Relaxed structures: Fm-3m Pt(111) on Pm-3m NiAl(111)

9 cells of Pt(111) on 4 of NiAl(111), with [01-1] along [10-1]; the film is strained by −3.2% and −3.2% in the plane and +4.4% along its normal. The learned potential PET-MAD placed the film on the substrate, for up to three pairs of terminations. DFT then relaxed up to 6 Å on each side of the interface, with the rest of the substrate held and the rest of the film rigid, and the same atoms of each slab alone.

The interface (Al28Ni28Pt54), relaxed in r2SCAN+rVV10:
110
Lattice="8.0815 0 0 -4.0408 6.9988 0 0 0 38.4" pbc="T T F"
Ni 0.001 2.332 7.077
Ni 4.042 2.332 7.077
Ni -2.019 5.831 7.077
Ni 2.022 5.831 7.077
Al 2.02 1.166 7.59
Al 6.061 1.166 7.59
Al 0 4.665 7.59
Al 4.041 4.665 7.59
Ni 0.001 0 8.425
Ni 4.041 0 8.425
Ni -2.02 3.499 8.425
Ni 2.021 3.499 8.425
Al -0.001 2.332 9.333
Al 4.04 2.332 9.333
Al -2.021 5.832 9.333
Al 2.019 5.832 9.333
Ni 2.018 1.165 10.126
Ni 6.059 1.165 10.126
Ni -0.002 4.664 10.126
Ni 4.039 4.664 10.126
Al 4.04 -0.001 10.919
Al 8.081 -0.001 10.919
Al 2.02 3.499 10.919
Al 6.06 3.499 10.919
Ni 0.001 2.333 11.77
Ni 4.042 2.333 11.77
Ni -2.019 5.833 11.77
Ni 2.022 5.833 11.77
Al 2.028 1.179 12.59
Al 6.061 1.167 12.623
Al 0.019 4.655 12.602
Al 4.034 4.653 12.589
Ni 4.05 0.002 13.43
Ni 8.079 0.002 13.402
Ni 6.064 3.49 13.431
Ni 2.042 3.487 13.484
Al -2.008 5.825 14.146
Al -0.003 2.335 14.265
Al 4.057 2.323 14.3
Al 2.016 5.834 14.263
Ni 2.022 1.142 15.077
Ni -0.022 4.678 15.111
Ni 4.06 4.675 15.075
Ni 6.064 1.165 15.203
Al 8.064 0.009 15.849
Al 4.067 0.021 15.919
Al 2.04 3.486 15.9
Al 6.055 3.465 15.919
Ni -2.034 5.837 16.448
Ni 0.009 2.354 16.731
Ni 2.009 5.811 16.725
Ni 4.058 2.319 16.86
Al 1.977 1.01 17.487
Al 4.148 4.772 17.483
Al 6.211 1.088 17.608
Al -0.177 4.771 17.562
Pt 1.929 3.534 18.341
Pt -2.185 5.904 19.137
Pt 0.46 1.273 19.369
Pt 3.144 5.928 19.367
Pt 3.204 1.273 19.513
Pt 4.519 3.55 19.497
Pt -0.822 3.544 19.557
Pt 0.538 5.896 19.591
Pt 5.859 1.254 19.894
Pt -3.549 6.692 21.735
Pt 1.817 2.044 21.8
Pt -2.212 4.378 21.825
Pt 3.16 4.369 21.792
Pt -0.879 6.693 21.842
Pt 0.511 4.346 21.897
Pt -0.83 2.035 22.031
Pt 4.484 2.056 22.026
Pt 1.845 6.666 22.039
Pt 1.792 0.496 24.218
Pt -0.909 5.173 24.241
Pt 4.494 5.173 24.21
Pt 4.475 0.499 24.319
Pt 7.198 0.494 24.332
Pt 0.461 2.836 24.285
Pt 3.131 2.843 24.265
Pt 5.832 2.85 24.315
Pt 1.801 5.156 24.289
Pt 0.371 1.328 26.636
Pt 3.065 1.328 26.636
Pt 5.759 1.328 26.636
Pt -0.976 3.661 26.636
Pt 1.718 3.661 26.636
Pt 4.412 3.661 26.636
Pt -2.323 5.994 26.636
Pt 0.371 5.994 26.636
Pt 3.065 5.994 26.636
Pt -0.973 2.104 28.993
Pt 1.721 2.104 28.993
Pt 4.415 2.104 28.993
Pt -2.32 4.437 28.993
Pt 0.374 4.437 28.993
Pt 3.068 4.437 28.993
Pt -3.667 6.77 28.993
Pt -0.973 6.77 28.993
Pt 1.721 6.77 28.993
Pt 1.717 0.548 31.396
Pt 4.411 0.548 31.396
Pt 7.105 0.548 31.396
Pt 0.37 2.881 31.396
Pt 3.064 2.881 31.396
Pt 5.758 2.881 31.396
Pt -0.976 5.214 31.396
Pt 1.717 5.214 31.396
Pt 4.411 5.214 31.396

The strained slab of Fm-3m Pt(111) alone (Pt54), relaxed in r2SCAN+rVV10:
54
Lattice="8.0815 0 0 -4.0408 6.9988 0 0 0 25.6" pbc="T T F"
Pt 1.899 0.339 6.843
Pt 4.593 0.339 6.843
Pt 7.286 0.339 6.843
Pt 0.552 2.672 6.843
Pt 3.246 2.672 6.843
Pt 5.939 2.672 6.843
Pt -0.795 5.005 6.843
Pt 1.899 5.005 6.843
Pt 4.593 5.005 6.843
Pt 0.854 1.356 9.245
Pt 3.547 1.356 9.245
Pt 6.241 1.356 9.244
Pt -0.493 3.689 9.245
Pt 2.2 3.689 9.244
Pt 4.894 3.689 9.244
Pt -1.84 6.022 9.245
Pt 0.854 6.022 9.245
Pt 3.548 6.022 9.244
Pt 1.406 0.147 11.621
Pt 4.1 0.147 11.621
Pt 6.794 0.147 11.621
Pt 0.06 2.48 11.621
Pt 2.753 2.48 11.621
Pt 5.447 2.48 11.621
Pt -1.287 4.813 11.621
Pt 1.406 4.813 11.621
Pt 4.1 4.813 11.621
Pt 0.534 1.231 14.013
Pt 3.228 1.231 14.013
Pt 5.922 1.231 14.013
Pt -0.813 3.564 14.013
Pt 1.881 3.564 14.013
Pt 4.575 3.564 14.013
Pt -2.159 5.897 14.013
Pt 0.534 5.897 14.013
Pt 3.228 5.897 14.013
Pt -0.81 2.007 16.371
Pt 1.884 2.007 16.371
Pt 4.578 2.007 16.371
Pt -2.157 4.34 16.371
Pt 0.537 4.34 16.371
Pt 3.231 4.34 16.371
Pt -3.504 6.673 16.371
Pt -0.81 6.673 16.371
Pt 1.884 6.673 16.371
Pt 1.881 0.451 18.773
Pt 4.575 0.451 18.773
Pt 7.268 0.451 18.773
Pt 0.534 2.784 18.773
Pt 3.228 2.784 18.773
Pt 5.921 2.784 18.773
Pt -0.813 5.117 18.773
Pt 1.881 5.117 18.773
Pt 4.575 5.117 18.773

The interface (Al28Ni28Pt54), relaxed in r2SCAN+rVV10:
110
Lattice="8.0815 0 0 -4.0408 6.9988 0 0 0 38.4" pbc="T T F"
Al 2.017 1.165 7.055
Al 6.057 1.165 7.055
Al -0.004 4.664 7.055
Al 4.037 4.664 7.055
Ni 2.018 3.498 7.864
Ni 6.059 3.498 7.864
Ni -0.002 6.998 7.864
Ni 4.039 6.998 7.864
Al -0.004 2.331 8.555
Al 4.037 2.331 8.555
Al -2.024 5.831 8.555
Al 2.017 5.831 8.555
Ni 2.016 1.164 9.489
Ni 6.057 1.164 9.489
Ni -0.004 4.664 9.489
Ni 4.037 4.664 9.489
Al 2.019 3.498 10.286
Al 6.059 3.498 10.286
Al -0.002 6.997 10.286
Al 4.039 6.997 10.286
Ni -0.002 2.331 11.098
Ni 4.039 2.331 11.098
Ni -2.022 5.831 11.098
Ni 2.019 5.831 11.098
Al 2.018 1.165 11.936
Al 6.059 1.165 11.936
Al -0.002 4.664 11.936
Al 4.038 4.664 11.936
Ni 4.038 0.005 12.762
Ni 8.065 -0.001 12.758
Ni 2.011 3.503 12.796
Ni 6.051 3.484 12.781
Al -0.012 2.336 13.592
Al 4.044 2.334 13.592
Al -2.023 5.812 13.555
Al 2.013 5.837 13.609
Ni 2.017 1.145 14.341
Ni 4.042 4.654 14.446
Ni 6.06 1.192 14.465
Ni -0.007 4.654 14.451
Al 4.04 0.002 15.184
Al 8.079 0 15.171
Al 2.017 3.511 15.212
Al 6.054 3.475 15.249
Ni -2.023 5.803 15.967
Ni -0.028 2.318 16.072
Ni 4.054 2.319 16.073
Ni 2.02 5.989 16.088
Al 2.014 1.051 16.789
Al 0.149 4.643 17.071
Al 3.881 4.632 17.063
Ni 0.007 0.01 17.471
Al 6.048 1.373 17.454
Ni 1.998 3.2 17.492
Ni -2.022 3.893 17.539
Ni -0.041 6.993 17.495
Pt 2.016 5.519 18.745
Pt 2.015 0.777 19.222
Pt -0.683 5.403 19.412
Pt 4.716 5.417 19.351
Pt 3.362 3.139 19.534
Pt 0.682 3.136 19.568
Pt 4.718 0.773 19.69
Pt 7.407 0.782 19.677
Pt 6.057 3.041 19.749
Pt -2.032 6.198 21.815
Pt 0.684 1.522 21.939
Pt 3.337 1.525 21.914
Pt 2.014 3.877 21.874
Pt 4.695 3.873 21.949
Pt 0.675 6.165 21.889
Pt 3.357 6.17 21.861
Pt -0.673 3.87 21.96
Pt 6.054 1.506 22.05
Pt -0.715 2.324 24.332
Pt 1.974 2.32 24.293
Pt 4.657 2.324 24.32
Pt -2.07 4.665 24.291
Pt 0.629 4.659 24.277
Pt 3.318 4.657 24.264
Pt -3.409 6.984 24.28
Pt -0.729 6.986 24.266
Pt 1.971 6.975 24.312
Pt 1.871 0.823 26.652
Pt 4.565 0.823 26.652
Pt 7.259 0.823 26.652
Pt 0.525 3.156 26.652
Pt 3.218 3.156 26.652
Pt 5.912 3.156 26.652
Pt -0.822 5.489 26.652
Pt 1.871 5.489 26.652
Pt 4.565 5.489 26.652
Pt 0.527 1.598 29.01
Pt 3.221 1.598 29.01
Pt 5.915 1.598 29.01
Pt -0.82 3.931 29.01
Pt 1.874 3.931 29.01
Pt 4.568 3.931 29.01
Pt -2.166 6.264 29.01
Pt 0.527 6.264 29.01
Pt 3.221 6.264 29.01
Pt 0.524 0.042 31.412
Pt 3.218 0.042 31.412
Pt 5.912 0.042 31.412
Pt -0.823 2.375 31.412
Pt 1.871 2.375 31.412
Pt 4.565 2.375 31.412
Pt -2.17 4.708 31.412
Pt 0.524 4.708 31.412
Pt 3.218 4.708 31.412
